Relaxed structures: Nb3Br8

Sheets with different numbers of (0001) layers were taken from layered Nb3Br8, stacked as in the bulk. Each sheet stands free in vacuum, and its atoms and in-plane lattice relaxed.

Nb3Br8 (P-3m1), relaxed in r2SCAN+D3(BJ):
{"group": "P-3m1", "cell": {"a": 7.087, "c": 13.036}, "sites": [["Br", "2d", "1/3", "2/3", 0.0943], ["Br", "2d", "1/3", "2/3", 0.6458], ["Br", "6i", 0.1635, 0.3269, 0.8634], ["Br", "6i", 0.1673, 0.3346, 0.3808], ["Nb", "6i", 0.0644, 0.5322, 0.2461]]}

Nb3Br8 (P-3m1), relaxed in rVV10:
{"group": "P-3m1", "cell": {"a": 7.173, "c": 12.984}, "sites": [["Br", "2d", "1/3", "2/3", 0.0912], ["Br", "2d", "1/3", "2/3", 0.6433], ["Br", "6i", 0.1628, 0.3257, 0.8659], ["Br", "6i", 0.1667, 0.3334, 0.3832], ["Nb", "6i", 0.0635, 0.5317, 0.246]]}

Nb3Br8 (P-3m1), relaxed in r2SCAN+D3(BJ)-ATM:
{"group": "P-3m1", "cell": {"a": 7.096, "c": 13.132}, "sites": [["Br", "2d", "1/3", "2/3", 0.0953], ["Br", "2d", "1/3", "2/3", 0.6466], ["Br", "6i", 0.1636, 0.3273, 0.8626], ["Br", "6i", 0.1674, 0.3349, 0.3799], ["Nb", "6i", 0.0646, 0.5323, 0.2461]]}

A sheet of Nb3Br8 (P-3m1), 1 layer, relaxed in r2SCAN+D3(BJ):
11
Lattice="7.0924 0 0 -3.5462 6.1422 0 0 0 16.7904" pbc="T T F"
Br 0 4.095 6.518
Br 1.747 1.009 7.079
Br 5.345 1.009 7.079
Br 3.546 4.125 7.079
Nb -1.431 3.269 8.508
Nb 1.431 3.269 8.508
Nb 0 5.747 8.508
Br 3.546 2.047 9.921
Br 0 2.058 10.271
Br -1.764 5.113 10.271
Br 1.764 5.113 10.271

A sheet of Nb3Br8 (P-3m1), 1 layer, relaxed in rVV10:
11
Lattice="7.1677 0 0 -3.5838 6.2074 0 0 0 16.7904" pbc="T T F"
Br 0 4.138 6.488
Br 1.761 1.017 7.054
Br 5.406 1.017 7.054
Br 3.584 4.173 7.054
Nb -1.452 3.3 8.509
Nb 1.452 3.3 8.509
Nb 0 5.815 8.509
Br 3.584 2.069 9.948
Br 0 2.072 10.296
Br -1.789 5.171 10.296
Br 1.789 5.171 10.296

A sheet of Nb3Br8 (P-3m1), 1 layer, relaxed in r2SCAN+D3(BJ)-ATM:
11
Lattice="7.0957 0 0 -3.5479 6.1451 0 0 0 16.7904" pbc="T T F"
Br 0 4.097 6.519
Br 1.748 1.009 7.081
Br 5.348 1.009 7.081
Br 3.548 4.127 7.081
Nb -1.431 3.27 8.508
Nb 1.431 3.27 8.508
Nb 0 5.749 8.508
Br 3.548 2.048 9.919
Br 0 2.059 10.27
Br -1.765 5.116 10.27
Br 1.765 5.116 10.27

A sheet of Nb3Br8 (P-3m1), 2 layers, relaxed in r2SCAN+D3(BJ):
22
Lattice="7.0878 0 0 -3.5439 6.1382 0 0 0 23.6117" pbc="T T F"
Br 0 4.092 6.496
Br 1.746 1.008 7.055
Br 5.341 1.008 7.055
Br 3.544 4.122 7.055
Nb -1.431 3.266 8.486
Nb 1.431 3.266 8.486
Nb 0 5.745 8.486
Br 3.544 2.046 9.9
Br 0 2.054 10.243
Br -1.765 5.111 10.243
Br 1.765 5.111 10.243
Br 1.779 1.027 13.369
Br 5.309 1.027 13.369
Br 3.544 4.084 13.369
Br 0 4.092 13.712
Nb 3.544 0.394 15.126
Nb 2.113 2.872 15.126
Nb 4.975 2.872 15.126
Br 0 2.017 16.557
Br -1.797 5.13 16.557
Br 1.797 5.13 16.557
Br 3.544 2.046 17.115

A sheet of Nb3Br8 (P-3m1), 2 layers, relaxed in rVV10:
22
Lattice="7.1673 0 0 -3.5837 6.2071 0 0 0 23.6117" pbc="T T F"
Br 0 4.138 6.477
Br 1.762 1.017 7.041
Br 5.405 1.017 7.041
Br 3.584 4.173 7.041
Nb -1.453 3.299 8.497
Nb 1.453 3.299 8.497
Nb 0 5.816 8.497
Br 3.584 2.069 9.941
Br 0 2.069 10.279
Br -1.792 5.173 10.279
Br 1.792 5.173 10.279
Br 1.791 1.034 13.333
Br 5.376 1.034 13.333
Br 3.584 4.139 13.333
Br 0 4.138 13.671
Nb 3.584 0.391 15.114
Nb 2.131 2.908 15.114
Nb 5.037 2.908 15.114
Br 0 2.035 16.57
Br -1.822 5.19 16.57
Br 1.822 5.19 16.57
Br 3.584 2.069 17.134

A sheet of Nb3Br8 (P-3m1), 2 layers, relaxed in r2SCAN+D3(BJ)-ATM:
22
Lattice="7.0946 0 0 -3.5473 6.1441 0 0 0 23.6117" pbc="T T F"
Br 0 4.096 6.479
Br 1.748 1.009 7.039
Br 5.346 1.009 7.039
Br 3.547 4.125 7.039
Nb -1.432 3.269 8.467
Nb 1.432 3.269 8.467
Nb 0 5.75 8.467
Br 3.547 2.048 9.88
Br 0 2.057 10.225
Br -1.766 5.116 10.225
Br 1.766 5.116 10.225
Br 1.782 1.029 13.387
Br 5.313 1.029 13.387
Br 3.547 4.087 13.387
Br 0 4.096 13.731
Nb 3.547 0.395 15.144
Nb 2.115 2.875 15.144
Nb 4.979 2.875 15.144
Br 0 2.019 16.573
Br -1.799 5.135 16.573
Br 1.799 5.135 16.573
Br 3.547 2.048 17.133
